V2CP2 (C2/m)

V2CP2 was modelled from V2CAs2 (R-3m; itself a constructed crystal) by replacing As by P.

How was it computed?
rVV10: plane-wave DFT (our DFT code), gave the structure
HSE06+D3(BJ): hybrid DFT (our DFT code), relaxed for itself
r2SCAN+D3(BJ): meta-GGA DFT (VASP), relaxed for itself
LDA: plane-wave DFT (GPAW), relaxed for itself

Computing times, on virtual CPUs of a shared AMD EPYC server
Method | k-points | One run
rVV10 (our DFT code) | 15×15×5 | 48 s on 1 CPU
LDA (GPAW) | 15×15×5 | not given
r2SCAN+D3(BJ) (VASP) | 15×15×5 | not given
HSE06+D3(BJ) (our DFT code) | 12×12×4 | 53 s on 2 CPUs
RPA@r2SCAN (VASP) | n/a | not given
PBEsol+DMFT (w2dynamics) | 12×12×4 | not given
One run is the wall time to compute the 5-atom cell from scratch, at fixed geometry with those k-points, plus any analysis of its bands, orbitals and charges, which differs between methods. The RPA's time for a cell covers about twenty starts of its program, on the primitive cell and several k-meshes, which count as one run. DMFT's k-points and times are for primitive cells, which can have fewer atoms, and one run covers its bands and all the iterations of its loop.

The relaxed crystal lies within 0.1 Å of the higher symmetry R-3m. In a test of crystals so near a higher symmetry, about one in twenty had stopped over 1 meV per atom short of its minimum. rVV10: This metal's shear constants change too much with the k-mesh or smearing to give. The formation energy's elemental references include diamond-cubic C and orthorhombic P. HSE06+D3(BJ) (our DFT code): In tests on layered crystals, this functional made a layer's own lattice about 1% too small, and put the layers about 3% too close. HSE06+D3(BJ) tends to make a metal's bands too wide and its moments too large, so a GGA is often nearer to measurement. The density of states is a broadened average over interpolated bands, and can be 20% or more from the value at the Fermi level itself. The geometry comes from the rVV10 functional, which tends to make lattice constants too large, by up to about 3%.

Where are the atoms?
data_V2CP2
_symmetry_space_group_name_H-M 'C2/m'
_symmetry_Int_Tables_number 12
_cell_length_a 5.274
_cell_length_b 3.045
_cell_length_c 7.623
_cell_angle_alpha 90
_cell_angle_beta 103.18
_cell_angle_gamma 90
loop_
_atom_site_label
_atom_site_fract_x
_atom_site_fract_y
_atom_site_fract_z
C1 0 0 0
V1 0.3828 0 0.1494
P1 0.2089 0 0.6199

What does the calculation predict?
Property | rVV10 | HSE06+D3(BJ) | r2SCAN+D3(BJ) | LDA
Formation energy (eV/atom) | −0.383 | −0.632 | −0.549 | −0.577
Volume per atom (Å³) | 11.92 | 10.73 | 11.32 | 11.08
Bulk modulus (GPa) | 160 | 241 | n/a | n/a
Density of states at E_F (states/eV per atom) | 0.43 | 0.25 | 0.36 | 0.41
Highest phonon at Γ (cm⁻¹) | 610 | 718 | 661 | n/a

It has no band gap in rVV10, and the states at the Fermi level are mainly V d. It has none in HSE06+D3(BJ) either. Dynamical mean-field theory (PBEsol+DMFT in w2dynamics; U = 4.9 eV and J = 0.64 eV on V d; a static U of 2 eV on P p) describes the paramagnet at 600 K. Such results depend on U and J, and some true Mott insulators stay metals. The paramagnet is a Fermi liquid. It has a mass enhancement of 1.1 and no large unscreened d moment.

What is known of its stability?
The RPA's numerical error is about 5 meV per atom in a crystal with a clear gap and 15 in one without, or at times three times that, so it doesn't resolve smaller differences. In RPA@r2SCAN (VASP), at the rVV10 geometry and so with some strain energy, this crystal's formation energy from the elements is −0.437 eV/atom.